Relaxed point defects in BeGe2AsAlTe (P3m1)

Each is one defect in a periodic cell, named by the atoms that it adds and removes. Nearby atoms may have rearranged, and its site needn't be the most stable one. Unless it was free, the lattice is the bulk crystal's, which may come from another functional.

One interstitial H atom (Al9As9Be9Ge18HTe9, charge +1), loosely relaxed in r2SCAN+rVV10:
55
Lattice="-12.0167 0 0 -6.0084 -10.4068 0 -6.0084 3.4689 9.8183" pbc="T T T"
H -13.974 -3.337 1.119
Ge -16.053 -6.944 2.221
Ge -12.065 -6.934 2.224
Ge -8.05 -6.91 2.209
Ge -10.047 -3.432 2.22
Ge -6.055 -3.432 2.217
Ge -12.039 0.024 2.225
Ge -8.046 0.019 2.233
Ge -4.058 0.026 2.227
Ge -14.053 -3.431 2.688
Ge -18.075 -8.06 3.043
Ge -10.045 -8.057 3.039
Ge -8.051 -4.597 3.035
Ge -14.058 -8.078 3.06
Ge -16.136 -4.653 3.089
Ge -11.978 -4.649 3.117
Ge -10.046 -1.128 3.055
Ge -6.049 -1.13 3.057
Ge -14.057 -1.018 3.133
As -18.063 -8.085 5.528
As -14.058 -8.094 5.533
As -10.04 -8.084 5.522
As -8.045 -4.629 5.524
As -10.048 -1.153 5.532
As -6.046 -1.155 5.533
As -16.064 -4.626 5.568
As -12.036 -4.629 5.59
As -14.054 -1.127 5.605
Al -18.07 -5.782 6.327
Al -14.054 -5.79 6.319
Al -10.031 -5.786 6.335
Al -16.069 -2.3 6.322
Al -12.04 -2.299 6.327
Al -8.048 -2.318 6.285
Al -14.053 1.191 6.344
Al -10.058 1.164 6.283
Al -6.032 1.167 6.266
Te -20.068 -2.321 8.944
Te -18.028 1.195 8.912
Te -10.08 1.19 8.937
Te -22.067 -5.769 8.985
Te -18.062 -5.765 8.98
Te -14.059 -5.756 8.965
Te -16.065 -2.296 8.968
Te -12.055 -2.296 8.972
Te -14.06 1.184 8.99
Be -8.046 0.025 9.474
Be -20.064 -6.914 9.811
Be -16.049 -6.911 9.795
Be -12.069 -6.913 9.793
Be -10.064 -3.451 9.795
Be -18.056 -3.448 9.797
Be -14.061 -3.445 9.786
Be -16.062 0.009 9.792
Be -12.061 0.009 9.791

One interstitial H atom (Al9As9Be9Ge18HTe9, charge -1), loosely relaxed in r2SCAN+rVV10:
55
Lattice="-12.0167 0 0 -6.0084 -10.4068 0 -6.0084 3.4689 9.8183" pbc="T T T"
Be -8.033 -6.953 0.004
Be -12.011 -6.933 0.025
Be -6.015 -3.478 0.06
Ge -16 -6.936 2.23
Ge -8.037 -6.944 2.244
Ge -14.01 -3.496 2.214
Ge -10.03 -3.479 2.244
Ge -12.019 0.003 2.226
Ge -8.004 0.022 2.232
Ge -4.026 0.028 2.214
Ge -12.002 -6.92 2.296
Ge -6.007 -3.463 2.281
Ge -18.023 -8.074 3.021
Ge -14.048 -1.164 2.97
Ge -10.004 -1.148 3.026
Ge -14.011 -8.08 3.098
Ge -10.007 -8.094 3.141
Ge -16.017 -4.622 3.064
Ge -12.02 -4.597 3.146
Ge -8.02 -4.624 3.063
Ge -6.011 -1.141 3.064
As -14.164 -1.244 5.413
As -17.981 -8.08 5.488
As -16.018 -4.676 5.548
As -8.025 -4.661 5.546
As -9.955 -1.152 5.494
As -6.035 -1.164 5.548
As -9.868 -8.173 5.634
As -13.979 -8.087 5.587
As -11.996 -4.448 5.637
Al -18.033 -5.804 6.295
Al -10.061 -5.811 6.288
Al -13.95 -5.746 6.306
Al -16.089 -2.368 6.295
Al -8.014 -2.345 6.298
Al -10.022 1.133 6.323
Al -5.942 1.167 6.313
Al -12.067 -1.891 6.444
Al -13.731 0.92 6.412
H -12.234 -0.163 6.901
Te -22.032 -5.786 8.96
Te -18.033 -5.773 8.954
Te -14.025 -5.785 8.972
Te -20.023 -2.328 8.956
Te -16.029 -2.317 8.957
Te -14.022 1.148 9.044
Te -10.027 1.145 8.991
Te -18.027 1.151 8.978
Te -12.025 -2.325 9.066
Be -20.032 -6.924 9.804
Be -16.038 -6.931 9.787
Be -12.016 -6.937 9.802
Be -22.017 -3.486 9.81
Be -16.036 -0.01 9.816
Be -8.013 -0.018 9.788
